Relaxed crystal structures

FeO (Cccm), relaxed in r2SCAN+U:
{"group": "Cccm", "cell": {"a": 4.577, "b": 4.114, "c": 15.598}, "sites": [["Fe", "4e", 0.25, 0.25, 0], ["Fe", "8k", 0.25, 0.25, 0.3324], ["O", "8i", 0, 0, 0.0851], ["O", "4b", 0, 0.5, 0.25]]}

Fe2UO6 (P21), relaxed in r2SCAN:
{"group": "P2_1", "cell": {"a": 7.82, "b": 4.809, "c": 5.694, "beta": 94.96}, "sites": [["U", "2a", 0.8195, 0.996, 0.0969], ["Fe", "2a", 0.1804, 0.9871, 0.4194], ["Fe", "2a", 0.5081, -0.0053, 0.7158], ["O", "2a", 0.9346, 0.3121, 0.8754], ["O", "2a", 0.7254, 0.6718, 0.2945], ["O", "2a", 0.2698, 0.2928, 0.2136], ["O", "2a", 0.0639, 0.6919, 0.6127], ["O", "2a", 0.6043, 0.2804, 0.5445], ["O", "2a", 0.4051, 0.684, 0.9586]]}

Fe2UO6 (P21/c), relaxed in r2SCAN:
{"group": "P2_1/c", "cell": {"a": 7.61, "b": 5.136, "c": 6.028, "beta": 98.82}, "sites": [["U", "2a", 0, 0, 0], ["Fe", "4e", 0.3696, 0.0785, 0.3143], ["O", "4e", 0.1186, 0.2995, 0.8083], ["O", "4e", 0.4476, 0.3169, 0.1232], ["O", "4e", 0.7748, 0.3386, 0.4368]]}

SrFe3O4 (Pm-3n), relaxed in r2SCAN+U:
{"group": "Pm-3n", "cell": {"a": 5.836}, "sites": [["Sr", "2a", 0, 0, 0], ["Fe", "6c", 0.25, 0, 0.5], ["O", "8e", 0.25, 0.25, 0.25]]}
